Relaxed structures from a DFT study of Mn on Ga's site at the As core of the 30° Shockley partial in GaAs (F-43m)

They can include metastable forms and reference structures, such as a clean host or a free molecule. Learned potentials proposed many of the starting structures, and made any amorphous part.

The defect in the dipole's cell (As288Ga287Mn, charge -1, net moment 5 μB), relaxed in r2SCAN:
576
Lattice="21.4436 -19.6645 0.9696 20.3312 19.6645 -0.8532 0 0 16.0337" pbc="T T T"
As 12.493 9.407 -0.359
Ga 28.723 10.229 -0.286
As 17.196 6.134 -0.183
As 24.151 6.123 -0.152
Ga 19.515 6.941 -0.151
Ga 26.458 6.938 -0.205
As 19.488 9.393 -0.163
As 26.427 9.388 -0.209
Ga 14.828 10.215 -0.232
Ga 21.804 10.205 -0.157
As 14.855 12.676 -0.205
Ga 24.112 13.473 -0.15
As 21.912 2.852 -0.071
Ga 17.257 3.683 -0.118
Ga 24.217 3.671 -0.098
As 21.803 12.656 -0.122
Ga 17.187 13.488 -0.131
As 24.132 15.918 -0.078
Ga 15.225 0.416 0.038
Ga 22.023 0.4 0.045
As 17.252 15.943 -0.046
Ga 19.585 16.777 -0.018
As 12.99 -0.455 0.113
Ga 26.859 -2.857 0.237
Ga 12.982 -2.915 0.273
As 29.294 -6.934 0.403
As 31.642 -3.583 0.395
Ga 10.731 -6.31 0.457
Ga 31.622 -6.065 0.495
As 10.76 -3.908 0.455
As 8.391 -7.005 0.597
Ga 6.09 -2.907 0.691
Ga 33.999 -2.806 0.861
As 6.166 -0.478 0.854
Ga 3.947 0.409 0.956
As 41.223 -0.424 1.102
Ga 38.937 0.411 1.162
As 4.249 2.863 1.22
As 34.161 -0.365 1.28
Ga 6.622 3.666 1.339
As 6.643 6.138 1.381
Ga 34.49 3.747 1.506
As 34.528 6.189 1.535
Ga 8.984 6.933 1.564
Ga 11.329 10.259 1.618
As 9.588 -0.606 1.672
As 11.42 2.801 1.701
As 32.19 2.995 1.675
As 13.689 6.132 1.724
Ga 29.909 6.997 1.671
As 29.892 9.435 1.692
Ga 13.727 3.672 1.798
Ga 27.679 3.679 1.85
As 27.623 6.135 1.79
Ga 16.015 6.946 1.806
As 16.001 9.403 1.786
As 22.964 9.391 1.843
Ga 18.326 10.214 1.838
Ga 25.274 10.209 1.804
As 25.269 12.658 1.834
As 18.431 2.858 1.911
As 25.382 2.856 1.91
Ga 20.743 3.672 1.92
As 20.68 6.124 1.862
Ga 22.993 6.939 1.853
As 18.341 12.67 1.875
Ga 20.661 13.489 1.893
As 23.218 -0.419 2.047
As 30.041 -0.407 1.954
Ga 11.759 0.366 2.038
Ga 25.518 0.404 2.009
As 20.713 15.944 1.977
Ga 23.032 16.779 1.959
As 16.275 -0.413 2.108
Ga 18.571 0.409 2.067
As 18.734 -16.79 2.21
Ga 21.05 -15.962 2.182
As 21.042 -3.685 2.189
Ga 16.403 -2.866 2.211
Ga 23.354 -2.87 2.192
As 21.112 -13.505 2.255
Ga 16.501 -12.67 2.312
Ga 23.435 -12.69 2.27
As 16.504 -10.22 2.333
As 23.453 -10.231 2.293
Ga 18.813 -9.406 2.291
Ga 25.777 -9.414 2.338
As 18.789 -6.953 2.272
As 25.767 -6.956 2.308
Ga 14.153 -6.154 2.346
Ga 21.101 -6.139 2.257
As 14.111 -3.701 2.298
As 28.051 -3.677 2.285
Ga 30.372 -2.82 2.321
Ga 28.093 -6.133 2.379
Ga 9.558 -2.97 2.366
Ga 32.169 0.654 2.376
As 30.451 -10.254 2.486
Ga 11.877 -9.438 2.464
As 11.86 -6.997 2.488
As 32.793 -6.93 2.536
Ga 7.237 -6.168 2.615
As 7.247 -3.729 2.666
Ga 35.136 -6.147 2.757
As 35.191 -3.69 2.843
Mn 7.531 0.42 2.769
Ga 37.548 -2.889 2.938
As 2.849 -0.423 2.978
Ga 0.566 0.414 3.034
As 37.789 -0.436 3.148
Ga 35.508 0.366 3.244
As 7.821 2.852 3.347
As 35.619 2.856 3.46
Ga 10.148 3.624 3.613
As 10.182 6.103 3.599
Ga 33.381 6.989 3.559
Ga 31.084 3.847 3.689
As 31.052 6.261 3.678
Ga 12.5 6.95 3.701
As 12.501 9.421 3.651
Ga 28.737 10.23 3.716
As 14.921 2.856 3.845
As 28.841 2.861 3.841
As 17.188 6.126 3.827
Ga 26.465 6.95 3.8
As 19.489 9.394 3.845
As 26.433 9.4 3.797
Ga 14.831 10.229 3.777
As 14.85 12.69 3.807
As 21.916 2.854 3.934
Ga 17.246 3.671 3.894
Ga 24.219 3.672 3.909
As 24.16 6.125 3.854
Ga 19.51 6.939 3.859
Ga 21.807 10.211 3.851
As 21.817 12.666 3.885
Ga 17.182 13.493 3.882
Ga 24.131 13.49 3.855
As 24.181 15.943 3.932
Ga 22.059 0.404 4.042
Ga 28.912 0.381 3.979
As 17.236 15.947 3.975
Ga 19.566 16.778 3.995
As 19.765 -0.417 4.061
As 26.626 -0.421 4.057
Ga 15.044 0.411 4.08
As 22.193 -16.787 4.178
Ga 17.582 -15.965 4.232
Ga 24.531 -15.969 4.193
As 17.575 -3.689 4.212
As 24.53 -3.691 4.22
Ga 19.876 -2.869 4.183
As 12.722 -0.434 4.181
As 17.643 -13.506 4.299
As 24.593 -13.506 4.275
Ga 19.955 -12.686 4.266
Ga 26.925 -12.685 4.341
As 19.968 -10.228 4.292
Ga 15.35 -9.411 4.348
Ga 22.285 -9.413 4.292
As 15.327 -6.963 4.334
As 22.266 -6.957 4.271
Ga 17.63 -6.141 4.276
Ga 24.586 -6.144 4.297
Ga 12.93 -2.881 4.291
Ga 26.848 -2.865 4.253
As 13.051 -10.241 4.434
As 26.952 -10.221 4.357
As 29.298 -6.93 4.41
As 31.659 -3.581 4.4
Ga 29.286 -9.405 4.463
Ga 10.666 -6.128 4.476
Ga 31.629 -6.064 4.501
As 10.624 -3.65 4.473
As 8.383 -6.989 4.598
Ga 6.157 -2.861 4.737
As 6.379 -0.417 4.848
Ga 34.041 -2.844 4.854
Ga 32.255 0.649 4.859
Ga 4.088 0.406 4.972
As 41.157 -0.423 5.129
Ga 38.87 0.414 5.202
As 4.263 2.875 5.218
As 34.378 -0.43 5.274
Ga 6.613 3.715 5.281
As 6.643 6.169 5.393
Ga 34.513 3.751 5.484
As 34.538 6.191 5.542
As 32.229 2.974 5.637
Ga 8.989 6.939 5.563
Ga 11.329 10.263 5.627
As 11.379 2.798 5.712
As 13.678 6.117 5.736
Ga 29.904 7.006 5.708
As 29.89 9.442 5.71
Ga 13.713 3.651 5.817
Ga 27.67 3.684 5.828
As 27.618 6.139 5.798
Ga 16.007 6.937 5.815
As 15.998 9.397 5.791
Ga 18.325 10.209 5.846
Ga 25.271 10.2 5.813
As 25.259 12.647 5.848
As 30.242 -0.35 5.948
As 18.436 2.857 5.915
As 25.375 2.856 5.919
Ga 20.747 3.671 5.927
As 20.681 6.123 5.869
Ga 22.994 6.936 5.858
As 22.961 9.387 5.85
As 18.343 12.665 5.88
Ga 20.663 13.488 5.897
Ga 18.588 0.408 6.038
Ga 25.481 0.403 6.047
As 20.716 15.943 5.977
Ga 23.032 16.783 5.95
As 16.298 -0.42 6.052
As 23.192 -0.422 6.074
As 18.72 -16.787 6.222
Ga 21.039 -15.96 6.19
As 21.039 -3.688 6.203
Ga 16.406 -2.872 6.203
Ga 23.35 -2.872 6.204
As 21.107 -13.502 6.264
Ga 16.508 -12.668 6.317
Ga 23.43 -12.682 6.275
As 16.506 -10.218 6.344
As 23.453 -10.224 6.301
Ga 18.815 -9.406 6.302
Ga 25.779 -9.406 6.348
As 18.788 -6.953 6.285
As 25.776 -6.946 6.317
Ga 14.159 -6.16 6.339
Ga 21.1 -6.14 6.269
As 14.116 -3.709 6.274
As 28.074 -3.657 6.289
Ga 30.401 -2.783 6.319
Ga 11.606 0.391 6.254
Ga 11.877 -9.441 6.435
As 11.863 -7 6.424
Ga 28.104 -6.119 6.386
As 30.453 -10.249 6.496
As 32.791 -6.926 6.548
Ga 7.231 -6.209 6.63
Ga 9.518 -2.998 6.607
As 7.224 -3.774 6.71
Ga 35.131 -6.144 6.778
As 35.175 -3.685 6.88
As 2.847 -0.415 6.933
Ga 37.527 -2.876 6.959
Ga 0.569 0.421 7.005
Ga 7.3 0.421 6.958
As 9.493 -0.605 7.247
As 37.707 -0.417 7.202
Ga 35.412 0.443 7.334
As 7.748 2.846 7.309
As 35.602 2.901 7.481
Ga 10.136 3.596 7.635
As 10.152 6.081 7.61
Ga 33.374 6.993 7.564
Ga 31.087 3.727 7.674
As 31.072 6.179 7.675
Ga 12.484 6.933 7.71
As 12.493 9.408 7.658
Ga 28.725 10.223 7.728
As 28.814 2.885 7.839
As 17.195 6.133 7.834
Ga 26.458 6.937 7.811
As 26.428 9.387 7.806
Ga 14.828 10.216 7.784
As 14.855 12.677 7.812
Ga 28.999 0.441 7.912
As 14.946 2.853 7.851
As 21.912 2.851 7.944
Ga 17.258 3.681 7.899
Ga 24.217 3.67 7.919
As 24.151 6.122 7.865
Ga 19.515 6.942 7.866
As 19.489 9.395 7.854
Ga 21.806 10.209 7.859
As 21.807 12.662 7.895
Ga 17.187 13.488 7.886
Ga 24.118 13.48 7.865
As 24.138 15.932 7.941
As 26.699 -0.409 8.032
As 17.25 15.943 7.972
Ga 19.581 16.778 7.999
As 12.959 -0.456 8.139
As 19.723 -0.416 8.077
Ga 15.205 0.413 8.06
Ga 22.024 0.399 8.06
As 22.195 -16.782 8.179
Ga 17.582 -15.96 8.248
Ga 24.53 -15.957 8.185
As 17.56 -3.686 8.221
As 24.54 -3.684 8.226
Ga 19.864 -2.868 8.192
As 17.642 -13.502 8.31
As 24.59 -13.498 8.279
Ga 19.955 -12.685 8.277
As 19.972 -10.228 8.301
Ga 22.288 -9.411 8.302
As 15.314 -6.961 8.344
As 22.273 -6.955 8.279
Ga 17.62 -6.14 8.286
Ga 24.592 -6.139 8.305
Ga 12.984 -2.916 8.293
Ga 26.86 -2.857 8.254
Ga 26.921 -12.679 8.354
As 13.031 -10.223 8.439
As 26.949 -10.218 8.37
Ga 15.34 -9.413 8.356
As 29.294 -6.931 8.422
As 31.642 -3.582 8.412
Ga 29.285 -9.405 8.473
Ga 10.73 -6.303 8.476
Ga 31.623 -6.064 8.513
As 10.754 -3.894 8.474
As 8.394 -7.01 8.608
Ga 6.104 -2.901 8.735
Ga 33.999 -2.805 8.878
As 6.133 -0.43 8.907
Ga 3.896 0.438 8.995
As 41.212 -0.424 9.125
Ga 38.928 0.412 9.183
As 4.22 2.883 9.231
As 34.16 -0.364 9.295
Ga 6.585 3.683 9.302
As 6.636 6.144 9.4
Ga 34.491 3.746 9.522
As 34.529 6.188 9.55
Ga 8.981 6.928 9.579
Ga 11.327 10.254 9.636
As 11.424 2.808 9.703
As 32.19 2.995 9.691
As 13.687 6.13 9.74
Ga 29.911 6.993 9.686
As 29.895 9.43 9.706
As 9.576 -0.622 9.774
Ga 13.739 3.672 9.815
As 27.623 6.133 9.806
Ga 16.015 6.945 9.823
As 16 9.402 9.802
Ga 25.273 10.202 9.82
As 18.433 2.857 9.926
As 25.382 2.855 9.927
Ga 20.744 3.671 9.936
Ga 27.679 3.678 9.866
As 20.68 6.123 9.879
Ga 22.992 6.937 9.87
As 22.962 9.389 9.859
Ga 18.325 10.213 9.856
As 18.34 12.669 9.892
As 25.265 12.652 9.851
Ga 20.66 13.488 9.911
As 30.04 -0.407 9.971
Ga 25.519 0.403 10.025
As 20.71 15.943 9.995
Ga 23.028 16.774 9.976
As 16.277 -0.416 10.119
As 23.219 -0.42 10.062
Ga 11.761 0.392 10.079
Ga 18.574 0.408 10.08
As 18.731 -16.789 10.229
Ga 21.045 -15.959 10.198
As 21.043 -3.687 10.205
Ga 16.408 -2.869 10.226
Ga 23.354 -2.87 10.208
As 21.108 -13.503 10.273
Ga 16.501 -12.671 10.328
Ga 23.43 -12.687 10.287
As 16.504 -10.221 10.349
As 23.451 -10.228 10.312
Ga 18.814 -9.407 10.307
As 18.79 -6.954 10.287
As 25.766 -6.953 10.329
Ga 21.102 -6.14 10.274
As 14.117 -3.707 10.31
As 28.05 -3.677 10.303
Ga 30.371 -2.82 10.338
Ga 25.774 -9.409 10.361
Ga 14.158 -6.16 10.36
Ga 28.092 -6.133 10.398
Ga 9.556 -3.013 10.409
Ga 32.168 0.655 10.393
As 30.448 -10.258 10.505
Ga 11.879 -9.445 10.476
As 11.865 -7.004 10.498
As 32.792 -6.933 10.553
Ga 7.238 -6.204 10.628
As 7.252 -3.762 10.682
Ga 35.133 -6.149 10.775
Ga 7.49 0.409 10.778
As 35.188 -3.692 10.86
Ga 37.544 -2.89 10.955
As 2.825 -0.426 11.003
Ga 0.544 0.418 11.06
As 37.781 -0.436 11.166
Ga 35.502 0.367 11.262
As 7.796 2.824 11.299
As 35.617 2.856 11.478
Ga 10.171 3.581 11.635
As 10.163 6.069 11.617
Ga 33.381 6.986 11.575
Ga 31.084 3.847 11.707
As 31.051 6.261 11.696
Ga 12.49 6.929 11.719
As 12.493 9.405 11.668
Ga 28.74 10.218 11.731
As 17.189 6.125 11.843
Ga 26.465 6.947 11.816
As 26.433 9.397 11.813
Ga 14.825 10.22 11.794
As 14.845 12.683 11.823
As 14.927 2.853 11.862
As 28.841 2.861 11.859
Ga 17.251 3.671 11.911
Ga 24.219 3.671 11.925
As 24.16 6.124 11.871
Ga 19.511 6.939 11.875
As 19.49 9.394 11.861
Ga 21.808 10.211 11.868
As 21.818 12.666 11.902
Ga 17.178 13.488 11.899
Ga 24.133 13.487 11.874
As 24.183 15.944 11.947
Ga 28.911 0.381 11.996
As 21.917 2.854 11.95
As 17.231 15.943 11.991
Ga 19.56 16.774 12.013
As 19.769 -0.418 12.074
As 26.625 -0.42 12.074
Ga 15.06 0.408 12.093
Ga 22.061 0.403 12.056
As 22.186 -16.784 12.197
Ga 24.52 -15.959 12.215
As 17.578 -3.691 12.228
As 24.529 -3.689 12.238
Ga 19.878 -2.87 12.199
As 12.742 -0.441 12.194
Ga 17.58 -15.964 12.251
As 17.641 -13.505 12.317
As 24.587 -13.502 12.295
Ga 19.953 -12.685 12.285
As 19.966 -10.227 12.311
Ga 22.283 -9.413 12.312
As 22.265 -6.957 12.29
Ga 17.632 -6.143 12.293
Ga 24.585 -6.142 12.316
Ga 12.942 -2.89 12.304
Ga 26.847 -2.864 12.271
Ga 26.921 -12.691 12.366
As 13.052 -10.244 12.449
As 26.951 -10.226 12.377
Ga 15.351 -9.414 12.364
As 15.329 -6.966 12.351
As 29.297 -6.933 12.428
As 31.658 -3.583 12.417
Ga 29.285 -9.409 12.483
Ga 10.676 -6.152 12.49
Ga 31.628 -6.066 12.519
As 10.643 -3.679 12.493
As 8.389 -7.004 12.613
Ga 6.174 -2.906 12.736
As 6.416 -0.445 12.835
Ga 34.039 -2.845 12.872
Ga 32.253 0.65 12.877
Ga 4.091 0.405 12.965
As 41.143 -0.426 13.149
Ga 38.86 0.414 13.221
As 4.255 2.865 13.233
As 34.375 -0.431 13.293
Ga 6.609 3.661 13.315
As 6.649 6.129 13.399
Ga 34.511 3.752 13.502
As 34.536 6.192 13.56
Ga 8.988 6.923 13.586
Ga 11.326 10.255 13.645
As 11.387 2.783 13.736
As 32.228 2.975 13.655
Ga 29.904 7.006 13.727
As 29.89 9.441 13.731
Ga 13.72 3.648 13.833
Ga 27.67 3.684 13.845
As 13.676 6.113 13.754
As 27.617 6.139 13.815
Ga 16.006 6.935 13.831
As 15.997 9.395 13.808
Ga 25.27 10.197 13.829
As 18.438 2.858 13.933
As 25.374 2.856 13.937
Ga 20.748 3.671 13.944
As 20.682 6.123 13.885
Ga 22.994 6.935 13.874
As 22.96 9.385 13.867
Ga 18.323 10.208 13.862
As 25.259 12.643 13.865
As 18.342 12.663 13.896
Ga 20.663 13.486 13.914
As 30.24 -0.35 13.965
As 20.716 15.941 13.99
Ga 23.033 16.78 13.97
As 16.312 -0.421 14.065
As 23.191 -0.421 14.091
Ga 18.598 0.408 14.051
Ga 25.48 0.403 14.064
As 18.718 -16.787 14.241
Ga 21.039 -15.959 14.214
As 21.038 -3.687 14.221
Ga 16.41 -2.873 14.22
Ga 23.348 -2.871 14.222
As 21.105 -13.502 14.283
Ga 16.506 -12.667 14.336
Ga 23.428 -12.683 14.3
As 23.452 -10.225 14.32
Ga 18.813 -9.405 14.32
As 18.787 -6.953 14.303
As 25.775 -6.947 14.334
Ga 21.099 -6.14 14.287
As 14.121 -3.712 14.292
As 28.073 -3.658 14.306
Ga 30.399 -2.783 14.336
Ga 11.632 0.372 14.261
As 16.505 -10.217 14.363
Ga 25.779 -9.407 14.368
As 11.868 -7.011 14.442
Ga 14.162 -6.163 14.355
Ga 28.103 -6.12 14.403
As 30.45 -10.262 14.512
Ga 11.879 -9.449 14.452
As 32.788 -6.932 14.564
Ga 7.234 -6.223 14.642
Ga 9.532 -3.026 14.613
As 7.233 -3.793 14.719
Ga 35.129 -6.147 14.795
As 35.174 -3.688 14.896
As 2.858 -0.42 14.935
Ga 37.526 -2.878 14.976
Ga 0.577 0.418 15.009
Ga 7.345 0.4 14.974
As 9.536 -0.635 15.208
As 37.703 -0.418 15.222
As 7.761 2.828 15.343
Ga 35.41 0.444 15.352
As 35.601 2.901 15.498
As 10.154 6.073 15.63
Ga 33.373 6.994 15.583
Ga 10.148 3.584 15.666
Ga 31.086 3.728 15.692
As 31.071 6.18 15.694
Ga 12.484 6.931 15.729
Ga 28.998 0.441 15.929
As 14.947 2.855 15.871
As 28.813 2.885 15.856
As 26.698 -0.409 16.05
As 19.723 -0.415 16.097
As 22.202 -16.786 16.197
Ga 24.542 -15.97 16.224
As 17.559 -3.685 16.241
As 24.539 -3.683 16.243
Ga 19.863 -2.866 16.21
Ga 17.582 -15.96 16.266
As 17.641 -13.502 16.328
As 24.595 -13.509 16.296
Ga 19.954 -12.684 16.296
As 19.971 -10.227 16.319
Ga 22.288 -9.411 16.321
As 22.272 -6.955 16.297
Ga 17.618 -6.138 16.304
Ga 24.592 -6.138 16.321
Ga 26.929 -12.699 16.368
As 26.953 -10.231 16.38
Ga 15.338 -9.411 16.375
As 15.312 -6.959 16.365
As 13.029 -10.221 16.461
Ga 29.284 -9.409 16.488
